Relaxed structures from a DFT study of interstitial O near the interface of amorphous Al2O3 on amorphous InGa3Zn2O8

They can include metastable forms and reference structures, such as a clean host or a free molecule. Learned potentials proposed many of the starting structures, and made any amorphous part.

A periodic cell (Al52Ga30In10O159Zn20), relaxed in r2SCAN:
271
Lattice="11 0 0 0 11 0 0 0 25.3497" pbc="T T T"
O 5.415 6.851 0.008
O 0.284 9.911 0.218
Ga 8.364 3.854 0.268
In 2.418 3.858 0.473
Zn 3.596 0.684 0.704
Zn 7.665 0.392 0.766
Ga 9.602 9.107 0.874
Ga 5.41 5.016 0.992
Ga 3.181 7.262 1.089
O 5.755 3.129 1.228
O 3.583 5.42 1.231
O 1.374 7.712 1.213
O 8.894 5.393 1.256
In 10.89 6.155 1.276
O 8.951 2.711 1.604
O 2.947 2.27 1.698
O 6.486 8.346 1.726
O 3.238 10.078 1.668
O 0.312 0.9 1.768
Zn 10.902 2.782 1.766
Zn 1.373 9.912 1.897
O 8.983 10.49 2.117
O 6.338 0.335 2.194
O 0.748 4.406 2.313
O 9.789 7.806 2.323
Ga 6.025 2.037 2.662
O 5.987 5.596 2.678
O 3.92 7.765 2.705
Zn 8.276 6.395 2.902
Ga 10.201 0.313 3.233
Zn 8.735 3.602 3.273
Ga 5.74 7.431 3.29
In 7.313 9.733 3.319
Ga 3.823 9.787 3.371
Ga 2.831 2.014 3.494
O 0.355 9.82 3.606
O 0.951 6.683 3.818
O 4.636 2.587 3.858
Zn 4.809 4.684 3.902
Ga 10.716 8.044 3.938
O 7.241 2.492 3.971
O 7.453 7.73 4.046
O 2.895 0.314 4.077
Ga 1.232 4.78 4.066
O 9.975 1.877 4.244
O 8.857 5.129 4.325
Zn 2.84 7.074 4.299
O 5.403 9.614 4.288
O 1.687 2.885 4.593
O 3.065 5.115 4.64
O 8.67 10.67 4.827
O 2.893 8.896 4.974
O 4.907 7.143 5.072
Zn 1.613 10.359 5.102
Ga 8.282 1.494 5.186
Ga 5.521 2.501 5.534
O 5.922 4.317 5.587
O 10.186 8.034 5.68
O 0.528 4.697 5.829
Zn 10.691 2.907 5.852
Ga 4.561 8.817 5.91
O 6.629 1.134 6.079
In 7.845 5.027 6.165
Zn 4.823 5.874 6.438
O 8.744 2.851 6.479
In 2.453 3.867 6.504
Zn 10.773 6.315 6.604
In 9.082 9.55 6.614
O 4.078 2.459 6.717
O 0.58 10.338 6.673
O 4.513 10.42 6.929
O 7.081 9.165 7.205
Ga 6.283 10.805 7.34
O 0.962 2.476 7.435
O 9.19 5.77 7.488
O 1.321 7.06 7.523
Zn 1.532 0.617 7.723
O 6.336 6.014 7.652
Ga 0.835 8.77 7.724
O 3.65 5.085 7.754
O 4.215 8.032 7.758
O 8.85 0.26 8.004
Ga 4.445 1.93 8.431
In 8.038 2.208 8.444
O 10.098 8.926 8.476
Ga 3.849 9.775 8.623
O 6.118 1.155 8.667
Zn 2.89 6.714 8.693
In 6.184 7.831 8.762
O 3.151 0.739 8.868
Ga 5.455 4.829 8.937
O 2.025 9.519 8.883
O 7.125 3.983 9.094
Ga 0.371 2.737 9.2
Zn 8.773 5.117 9.233
O 9.647 3.219 9.508
O 5.461 9.703 9.605
O 0.247 0.873 9.691
O 4.511 3.289 9.662
Ga 9.608 10.883 9.692
O 1.623 3.959 9.807
Ga 9.513 7.913 9.899
O 4.872 6.303 9.955
O 7.784 7.344 9.985
Zn 1.896 0.03 10.33
O 10.068 6.233 10.35
Zn 6.301 0.234 10.527
O 8.224 0.965 10.513
O 2.141 6.93 10.63
Ga 3.089 3.353 10.811
O 9.821 9.472 10.982
In 0.763 5.416 11.143
O 2.978 9.823 11.323
O 2.453 1.765 11.517
In 9.132 2.559 11.623
Zn 7.86 6.305 11.719
Ga 4.443 6.371 11.749
Ga 2.206 8.302 11.895
O 5.334 1.026 12.035
O 10.988 3.518 11.967
O 3.536 4.679 12.037
O 8.238 4.454 12.143
O 6.093 6.885 12.415
Zn 3.672 0.198 12.49
O 10.3 1.091 12.829
Ga 1.08 1.577 12.795
Ga 9.865 9.11 12.83
O 3.513 7.481 12.969
O 8.523 7.828 12.967
O 0.649 8.337 13.003
O 0.622 5.646 13.27
Ga 6.187 1.869 13.387
O 1.979 0.096 13.503
Ga 6.761 8.234 13.527
O 8.034 2.114 13.611
O 5.995 3.681 13.666
Al 0.059 4.053 13.676
Zn 4.114 4.147 13.764
Al 7.837 4.087 13.825
O 6.592 10.031 13.771
O 1.297 2.863 14.073
Al 0.72 7.055 14.268
O 9.729 10.025 14.427
Ga 9.464 0.947 14.578
O 9.562 4.032 14.604
O 7.521 5.602 14.796
Al 3.763 7.502 14.795
O 4.23 5.711 15.021
O 5.534 1.366 15.105
O 5.789 7.621 15.088
O 3.385 9.301 15.085
Al 2.028 10.487 15.127
O 2.116 6.794 15.259
O 10.364 7.284 15.339
Al 6.506 10.852 15.299
O 3.32 3.436 15.504
Al 5.903 5.793 15.623
Al 8.802 6.496 15.73
Al 1.485 2.519 15.844
O 8.096 0.377 15.911
O 10.571 1.906 15.9
Al 2.582 5.138 15.893
Al 9.982 9.003 15.934
O 2.329 0.961 16.045
O 0.712 9.67 16.039
O 0.89 4.288 16.135
O 8.299 8.221 16.083
Al 4.83 2.704 16.157
Al 9.895 3.582 16.401
O 5.866 4.129 16.483
O 5.777 9.827 16.511
Al 6.62 8.226 16.723
Al 4.109 9.375 16.713
O 9.056 5.193 16.944
O 8.172 2.884 16.957
O 4.14 7.673 17.041
O 6.746 6.383 17.179
Al 7.385 4.427 17.372
Al 8.075 1.223 17.473
O 2.729 5.33 17.638
O 4.396 1.961 17.66
O 2.981 10.207 17.663
O 1.639 2.537 17.815
Al 1.214 9.632 17.768
Al 2.769 1.034 17.919
O 10.278 9.124 18.114
O 10.395 3.466 18.235
Al 2.975 7.002 18.176
O 1.5 7.968 18.231
O 6.634 0.66 18.337
Al 1.281 4.353 18.25
O 6.937 8.569 18.447
O 9.453 0.812 18.508
O 1.001 0.204 18.606
Al 0.023 1.809 18.576
O 0.222 5.742 18.605
Al 7.343 6.863 18.918
Al 10.85 7.45 18.95
Al 9.564 5.068 18.96
O 7.593 4.793 19.101
O 9.087 6.881 19.083
Al 5.218 1.611 19.216
Al 6.482 10.105 19.345
Al 9.54 10.238 19.367
O 3.486 0.964 19.679
O 4.873 9.365 19.748
O 3.539 6.846 19.827
O 2 4.251 20.062
O 6.058 6.48 20.094
O 5.989 2.981 20.175
O 0.576 1.891 20.284
O 8.027 10.05 20.253
Al 1.112 0.139 20.488
O 5.794 0.515 20.62
Al 6.249 4.757 20.558
O 2.262 9.729 20.637
O 9.851 4.729 20.692
O 0.277 7.527 20.674
Al 5.008 7.84 20.704
Al 3.916 10.533 20.694
Al 3.001 5.519 20.839
O 10.551 10.33 20.774
Al 1.394 3.06 21.249
Al 6.628 1.858 21.504
Al 0.09 5.871 21.538
O 4.464 4.757 21.551
Al 1.826 8.14 21.56
O 6.332 8.496 21.79
O 1.846 6.247 21.947
Al 7.674 9.553 21.93
O 8.304 2.397 21.988
O 3.714 8.08 22.002
O 7.25 4.964 22.099
Al 8.952 4.255 22.174
O 1.137 0.382 22.281
O 2.78 2.476 22.277
O 0.469 3.979 22.41
O 4.031 10.912 22.521
Al 10.725 10.182 22.589
Al 4.194 3.443 22.722
O 9.2 9.067 22.689
O 7.174 0.13 22.83
O 9.809 6.077 22.76
O 5.676 2.491 22.863
O 0.908 8.821 23.044
Al 2.59 0.837 23.06
Al 8.516 1.355 23.448
Al 6.78 5.793 23.594
Al 9.299 7.52 23.57
Al 4.271 8.104 23.629
Al 5.491 10.849 23.586
O 10.044 0.518 23.832
O 5.106 6.482 23.914
O 9.304 3.829 23.969
Al 0.069 3.98 24.089
O 7.666 7.181 24.189
O 5.476 9.225 24.297
O 4.109 3.587 24.482
O 2.152 0.616 24.71
O 2.908 8.025 24.714
O 7.581 1.936 24.847
Al 5.773 2.612 24.771
Al 1.081 8.386 24.799
O 5.133 0.928 24.909
O 6.688 4.519 24.851
O 0.936 5.186 25.014
O 10.329 7.69 24.991
O 0.518 2.61 25.119
Al 0.426 0.766 25.207
Al 6.728 8.372 25.331
O 8.056 9.582 25.291

A periodic cell (Al52Ga30In10O159Zn20, charge -1, net moment 1 μB), relaxed in r2SCAN:
271
Lattice="11 0 0 0 11 0 0 0 25.3497" pbc="T T T"
Ga 8.223 3.775 0.074
O 7.792 9.38 0.167
O 0.241 9.876 0.298
In 2.372 3.842 0.389
Zn 3.504 0.718 0.59
O 5.432 7.062 0.625
Zn 7.252 0.195 0.776
Ga 9.515 9.105 0.929
Ga 5.415 5.132 0.983
Ga 3.337 7.237 0.968
O 3.555 5.365 1.117
O 5.718 3.142 1.176
O 1.449 7.705 1.177
O 8.814 5.258 1.272
In 10.915 6.201 1.343
O 9.011 2.985 1.547
O 3.344 10.087 1.607
O 2.94 2.275 1.661
O 0.218 0.96 1.753
Zn 10.925 2.824 1.922
Zn 1.496 9.613 1.907
O 8.846 10.556 2.164
O 9.825 7.8 2.288
O 5.989 0.359 2.357
O 0.717 4.489 2.364
O 6.973 8.095 2.584
Ga 5.944 2.188 2.695
O 3.767 7.725 2.741
O 5.863 5.439 2.803
Zn 8.436 4.068 3.036
Ga 4.418 10.404 3.037
Ga 10.182 0.358 3.232
Ga 5.48 7.26 3.185
Zn 8.293 6.892 3.304
Ga 2.805 2.106 3.46
O 0.389 9.848 3.573
O 7.355 2.614 3.741
In 7.495 9.773 3.726
O 0.818 6.76 3.837
O 4.595 2.662 3.939
O 3.164 0.396 4.009
O 10.04 2.004 4.146
Zn 4.711 4.7 4.132
Ga 1.221 4.842 4.122
Ga 10.617 8.149 4.133
Zn 2.682 7.215 4.28
O 5.461 9.675 4.34
O 8.598 5.367 4.356
O 1.648 2.95 4.517
O 8.82 8.328 4.702
O 2.988 5.293 4.818
Zn 1.82 10.373 4.852
O 8.801 10.929 4.925
Ga 8.302 1.746 5.103
O 5.231 7.2 5.059
O 2.817 8.718 5.507
Ga 5.29 2.477 5.713
O 5.867 4.232 5.75
Zn 10.862 2.837 5.751
O 0.379 4.766 5.804
O 6.61 1.231 5.93
Ga 4.712 8.859 5.915
O 10.953 8.296 6.082
In 7.833 5.011 6.282
O 8.77 2.984 6.46
Zn 4.894 6.037 6.507
In 9.19 9.463 6.601
O 1.182 10.64 6.607
Zn 10.834 6.391 6.835
O 3.852 2.363 6.873
In 2.204 4.495 6.912
O 4.71 10.475 6.935
Ga 1.565 8.692 7.005
Zn 2.271 1.072 7.126
O 7.133 9.159 7.084
Ga 6.547 10.909 7.292
O 1.046 2.652 7.415
O 9.181 5.937 7.522
O 1.658 6.701 7.472
O 6.452 6.028 7.672
O 4.484 8.01 7.692
O 8.63 0.313 7.866
O 3.888 5.118 7.867
In 8.093 2.292 8.442
O 6.175 1.219 8.64
Ga 4.483 1.917 8.59
O 9.93 9.162 8.593
Ga 4.044 9.802 8.591
In 6.376 7.863 8.746
O 2.283 9.113 8.667
O 3.236 0.617 8.919
Zn 3.072 6.912 8.87
Ga 5.514 4.867 8.985
O 7.191 4.04 9.146
Ga 0.421 2.637 9.181
Zn 8.846 5.2 9.282
O 9.713 3.238 9.485
Ga 9.561 10.805 9.557
O 0.171 0.826 9.681
O 5.591 9.673 9.653
O 4.576 3.3 9.768
O 1.662 3.939 9.759
Zn 1.669 10.652 9.826
Ga 9.598 7.959 9.947
O 4.926 6.369 9.973
O 7.894 7.244 10.022
O 10.284 6.293 10.22
Zn 6.391 0.234 10.519
O 8.267 0.944 10.457
Ga 3.097 3.373 10.844
O 2.306 6.904 10.784
O 9.832 9.466 11.077
In 0.844 5.394 11.158
O 2.775 9.83 11.164
O 2.463 1.821 11.547
In 9.16 2.529 11.592
Ga 4.33 6.446 11.738
Zn 7.775 6.281 11.771
O 10.997 3.523 11.933
O 5.326 0.99 11.969
Ga 2.171 8.359 11.992
O 8.249 4.438 12.127
O 3.484 4.724 12.059
Zn 3.566 0.236 12.215
O 6.022 6.887 12.423
Ga 1.083 1.52 12.769
O 10.284 1.107 12.851
Ga 9.822 9.071 12.877
O 3.514 7.58 13.037
O 8.48 7.779 13.026
O 0.618 8.303 13.06
O 0.61 5.612 13.289
Ga 6.143 1.823 13.352
O 1.973 0.033 13.46
Ga 6.707 8.224 13.531
O 7.994 2.079 13.575
O 5.969 3.644 13.618
Al 0.035 4.01 13.652
Zn 4.111 4.146 13.75
Al 7.811 4.038 13.797
O 6.574 10.02 13.763
O 1.25 2.811 14.068
Al 0.695 7.013 14.3
O 9.699 10.007 14.457
Ga 9.431 0.927 14.576
O 9.535 3.98 14.583
O 7.489 5.559 14.776
Al 3.741 7.504 14.856
O 4.204 5.697 15.019
O 5.498 1.345 15.083
O 5.77 7.6 15.102
O 3.365 9.296 15.128
Al 2.015 10.467 15.101
O 2.092 6.767 15.286
Al 6.464 10.831 15.29
O 10.337 7.253 15.36
O 3.292 3.413 15.482
Al 5.878 5.769 15.607
Al 8.763 6.475 15.708
Al 1.446 2.486 15.832
O 8.05 0.365 15.899
O 10.537 1.874 15.92
Al 2.563 5.104 15.883
O 2.3 0.937 16.032
Al 9.963 8.977 15.96
O 0.698 9.646 16.031
Al 4.793 2.672 16.138
O 0.866 4.258 16.132
O 8.272 8.194 16.09
Al 9.848 3.55 16.383
O 5.83 4.099 16.455
O 5.753 9.801 16.511
Al 6.599 8.201 16.724
Al 4.085 9.369 16.75
O 8.128 2.852 16.945
O 9.013 5.162 16.916
O 4.091 7.652 17.025
O 6.71 6.349 17.167
Al 7.347 4.399 17.344
Al 8.015 1.193 17.465
O 4.369 1.93 17.645
O 2.696 5.295 17.629
O 2.941 10.197 17.681
O 1.602 2.507 17.806
Al 1.192 9.614 17.759
Al 2.74 1.018 17.914
O 10.23 9.092 18.083
O 10.353 3.444 18.209
Al 1.22 4.331 18.206
Al 2.928 6.971 18.157
O 1.461 7.949 18.229
O 6.589 0.598 18.329
O 9.402 0.788 18.487
Al 10.972 1.782 18.533
O 0.164 5.729 18.541
O 6.895 8.523 18.454
O 0.93 0.178 18.593
Al 9.523 5.041 18.936
Al 7.297 6.815 18.919
Al 10.806 7.42 18.935
O 7.555 4.761 19.071
O 9.042 6.848 19.088
Al 5.191 1.538 19.2
Al 9.497 10.213 19.333
Al 6.428 10.047 19.368
O 3.468 0.925 19.667
O 4.787 9.33 19.671
O 3.503 6.801 19.8
O 1.878 4.249 20.028
O 6.019 2.889 20.119
O 6.005 6.427 20.08
O 8.001 10.038 20.228
O 0.487 1.867 20.26
Al 1.007 0.121 20.474
Al 6.18 4.681 20.5
O 5.771 0.441 20.627
O 2.149 9.732 20.592
O 9.84 4.671 20.663
O 0.245 7.473 20.659
Al 4.949 7.805 20.665
Al 3.827 10.454 20.678
Al 2.961 5.462 20.789
O 10.47 10.276 20.77
Al 1.313 3.042 21.21
O 4.388 4.546 21.34
Al 6.602 1.802 21.475
Al 0.087 5.815 21.533
Al 1.778 8.13 21.532
O 6.289 8.538 21.661
O 1.85 6.229 21.927
O 3.63 8.216 21.9
Al 7.646 9.532 21.892
O 8.274 2.293 21.992
O 7.217 4.85 22.011
Al 8.902 4.189 22.111
O 2.695 2.42 22.203
O 1.024 0.36 22.27
O 0.46 3.981 22.411
O 3.953 10.925 22.5
Al 4.138 3.355 22.63
Al 10.656 10.138 22.593
O 9.791 6.031 22.738
O 9.124 9.02 22.725
O 5.64 2.425 22.839
O 7.134 0.044 22.877
Al 2.492 0.811 23.015
O 0.839 8.793 23.034
O 4.999 6.327 23.314
Al 6.577 5.738 23.421
Al 8.45 1.276 23.474
Al 4.225 7.848 23.493
Al 5.41 10.721 23.53
Al 9.245 7.442 23.562
O 9.97 0.442 23.885
O 9.26 3.765 23.89
Al 0.014 3.969 24.085
O 7.587 7.044 24.111
O 5.386 9.077 24.189
O 3.994 3.389 24.401
O 2.869 7.933 24.61
O 2.07 0.567 24.672
Al 5.672 2.564 24.741
O 6.579 4.512 24.772
Al 1.047 8.344 24.779
O 5.201 0.789 24.937
O 7.541 1.891 24.903
O 0.832 5.191 25.034
O 10.254 7.674 24.998
O 0.503 2.604 25.101
Al 6.579 8.137 25.148
Al 0.362 0.747 25.254

A periodic cell (Al52Ga30In10O159Zn20, charge +1, net moment 1 μB), relaxed in HSE06:
271
Lattice="11 0 0 0 11 0 0 0 25.3497" pbc="T T T"
O 5.453 6.872 0.018
Ga 8.373 3.826 0.227
O 0.285 9.914 0.219
In 2.453 3.851 0.416
Zn 7.681 0.408 0.733
Zn 3.597 0.694 0.685
Ga 9.618 9.101 0.875
Ga 5.43 5.03 0.972
Ga 3.171 7.239 1.045
O 5.771 3.158 1.213
O 3.603 5.417 1.176
O 8.905 5.392 1.152
In 10.89 6.159 1.229
O 1.378 7.71 1.184
O 8.98 2.732 1.595
O 0.332 0.931 1.737
O 2.949 2.293 1.686
Zn 10.934 2.821 1.683
O 3.239 10.121 1.709
O 6.54 8.365 1.794
Zn 1.381 9.857 1.875
O 6.322 0.384 2.148
O 8.992 10.513 2.133
O 0.704 4.449 2.32
O 9.788 7.787 2.283
Ga 6.027 2.079 2.649
O 5.985 5.651 2.662
O 3.871 7.758 2.672
Zn 8.229 6.221 2.789
Ga 10.252 0.359 3.177
Zn 8.784 3.506 3.326
Ga 5.63 7.479 3.279
In 7.29 9.917 3.323
Ga 3.804 9.842 3.405
Ga 2.834 2.03 3.48
O 0.349 9.829 3.591
O 4.641 2.599 3.845
O 0.913 6.71 3.841
O 7.493 7.785 3.761
Zn 4.824 4.699 3.912
Ga 10.662 8.056 3.911
O 7.25 2.437 3.968
O 2.901 0.347 4.127
Ga 1.228 4.799 4.058
O 5.421 9.534 4.214
O 9.961 1.844 4.275
O 8.738 5.1 4.312
Zn 2.785 7.097 4.27
O 1.711 2.925 4.571
O 3.069 5.17 4.62
O 8.596 10.644 4.881
O 2.937 8.897 4.956
O 5.03 7.147 5.084
Zn 1.605 10.328 5.103
Ga 8.253 1.461 5.226
Ga 5.474 2.476 5.545
O 5.905 4.284 5.589
O 10.037 8.014 5.613
O 0.504 4.695 5.805
Zn 10.661 2.917 5.893
Ga 4.575 8.782 5.932
O 6.582 1.115 6.083
In 7.817 4.935 6.203
Zn 4.797 5.856 6.444
O 8.717 2.809 6.504
In 2.419 3.867 6.496
Zn 10.736 6.336 6.57
O 4.041 2.461 6.718
In 9.074 9.545 6.66
O 0.585 10.302 6.683
O 4.518 10.393 6.905
O 7.065 9.148 7.195
O 0.942 2.489 7.448
Ga 6.271 10.789 7.373
O 9.182 5.703 7.458
O 1.298 7.075 7.475
O 3.59 5.087 7.727
O 6.306 5.99 7.658
O 4.207 8.015 7.746
Zn 1.472 0.617 7.757
Ga 0.833 8.768 7.777
O 8.833 0.238 8.052
Ga 4.423 1.931 8.428
In 8.03 2.192 8.497
O 10.086 8.874 8.466
Ga 3.841 9.769 8.603
O 6.101 1.161 8.671
Zn 2.842 6.692 8.687
O 3.146 0.718 8.842
In 6.167 7.812 8.766
O 2.035 9.501 8.913
Ga 5.46 4.825 8.966
O 7.125 3.975 9.081
Ga 0.367 2.744 9.227
Zn 8.784 5.113 9.232
O 9.642 3.205 9.527
O 4.481 3.297 9.644
O 5.467 9.711 9.556
O 0.258 0.865 9.673
Ga 9.599 10.914 9.746
O 1.607 3.962 9.842
Ga 9.485 7.916 9.915
O 4.868 6.295 9.966
O 7.768 7.323 9.972
Zn 1.936 0.049 10.351
O 10.055 6.24 10.352
Zn 6.275 0.242 10.542
O 8.218 0.993 10.537
O 2.109 6.92 10.629
Ga 3.081 3.36 10.829
O 9.799 9.476 10.983
In 0.731 5.422 11.164
O 2.977 9.811 11.352
O 2.442 1.766 11.522
In 9.133 2.575 11.663
Zn 7.847 6.311 11.746
Ga 4.452 6.363 11.767
Ga 2.205 8.284 11.9
O 10.973 3.538 11.986
O 3.573 4.666 12.046
O 5.336 1.017 12.065
O 8.222 4.452 12.161
O 6.087 6.908 12.422
Zn 3.687 0.159 12.535
O 10.313 1.105 12.84
Ga 1.095 1.571 12.829
Ga 9.866 9.1 12.839
O 3.503 7.462 12.977
O 8.51 7.845 12.962
O 0.641 8.323 13
O 0.62 5.644 13.28
Ga 6.199 1.859 13.414
O 1.991 0.098 13.534
Ga 6.757 8.243 13.547
O 8.043 2.108 13.62
O 6.008 3.667 13.693
Al 0.059 4.053 13.697
Zn 4.134 4.15 13.784
Al 7.837 4.086 13.846
O 6.583 10.035 13.797
O 1.301 2.87 14.087
Al 0.719 7.05 14.276
O 9.734 10.029 14.425
Ga 9.467 0.951 14.588
O 9.56 4.033 14.619
O 7.524 5.602 14.814
Al 3.757 7.494 14.813
O 4.236 5.712 15.036
O 5.54 1.365 15.125
O 5.796 7.619 15.101
O 3.385 9.296 15.088
Al 2.032 10.484 15.156
O 2.114 6.781 15.263
O 10.356 7.283 15.335
Al 6.508 10.852 15.325
O 3.327 3.437 15.514
Al 5.907 5.796 15.641
Al 8.798 6.496 15.751
O 8.101 0.38 15.921
O 10.569 1.909 15.903
Al 1.483 2.521 15.86
Al 2.588 5.133 15.904
Al 9.984 9 15.923
O 0.707 9.664 16.048
O 2.324 0.964 16.058
O 0.895 4.286 16.148
O 8.306 8.224 16.093
Al 4.835 2.707 16.172
Al 9.895 3.578 16.413
O 5.87 4.133 16.499
O 5.776 9.822 16.529
Al 6.628 8.226 16.73
Al 4.109 9.366 16.715
O 8.178 2.886 16.972
O 9.062 5.191 16.958
O 4.128 7.665 17.031
O 6.758 6.387 17.186
Al 7.391 4.427 17.379
Al 8.085 1.226 17.481
O 2.728 5.33 17.645
O 4.398 1.956 17.668
O 2.974 10.201 17.654
O 1.639 2.534 17.823
Al 1.207 9.626 17.776
Al 2.771 1.029 17.922
O 10.288 9.122 18.134
O 10.402 3.466 18.242
Al 1.28 4.351 18.247
Al 2.972 7 18.176
O 1.502 7.967 18.245
O 6.644 0.661 18.344
O 9.461 0.811 18.515
O 6.941 8.564 18.453
O 1.006 0.2 18.614
Al 0.031 1.808 18.582
O 0.228 5.74 18.621
Al 7.353 6.861 18.922
Al 9.571 5.071 18.959
Al 10.853 7.45 18.959
O 7.589 4.801 19.107
O 9.094 6.877 19.084
Al 5.222 1.605 19.216
Al 6.492 10.105 19.34
Al 9.547 10.238 19.371
O 3.498 0.953 19.68
O 3.559 6.848 19.82
O 4.889 9.368 19.755
O 2.018 4.252 20.056
O 6.08 6.494 20.116
O 5.989 2.985 20.172
O 0.589 1.887 20.287
O 8.031 10.038 20.255
Al 1.117 0.136 20.488
O 5.806 0.52 20.625
Al 6.255 4.763 20.552
O 2.268 9.731 20.647
O 9.852 4.729 20.691
O 0.274 7.525 20.683
Al 5.016 7.845 20.705
Al 3.923 10.527 20.694
Al 3.013 5.524 20.828
O 10.552 10.335 20.778
Al 1.418 3.06 21.232
Al 6.636 1.869 21.486
O 4.472 4.758 21.544
Al 0.104 5.86 21.525
Al 1.828 8.136 21.55
O 6.31 8.517 21.834
O 1.856 6.253 21.93
Al 7.673 9.559 21.931
O 8.307 2.402 21.968
O 3.718 8.076 21.998
O 7.255 4.969 22.098
Al 8.952 4.256 22.158
O 1.138 0.379 22.284
O 2.795 2.462 22.266
O 0.506 3.995 22.387
O 4.044 10.897 22.528
Al 10.727 10.181 22.58
Al 4.208 3.431 22.69
O 9.199 9.069 22.689
O 7.195 0.133 22.841
O 9.826 6.061 22.765
O 5.689 2.486 22.854
Al 2.599 0.825 23.045
O 0.909 8.823 23.035
Al 8.531 1.376 23.427
Al 6.797 5.808 23.582
Al 9.322 7.518 23.55
Al 4.296 8.154 23.61
Al 5.512 10.865 23.579
O 10.046 0.523 23.831
O 9.325 3.793 23.938
O 5.149 6.546 23.968
Al 0.086 3.986 24.054
O 7.69 7.189 24.187
O 5.495 9.25 24.339
O 4.123 3.585 24.45
O 2.164 0.603 24.696
Al 5.777 2.625 24.747
O 2.93 8.052 24.704
O 7.596 1.958 24.835
O 6.693 4.532 24.834
Al 1.089 8.397 24.776
O 5.148 0.943 24.904
O 0.954 5.167 25.008
O 10.345 7.699 24.972
O 0.552 2.612 25.077
Al 0.44 0.767 25.178
Al 6.759 8.365 25.321
O 8.063 9.577 25.328
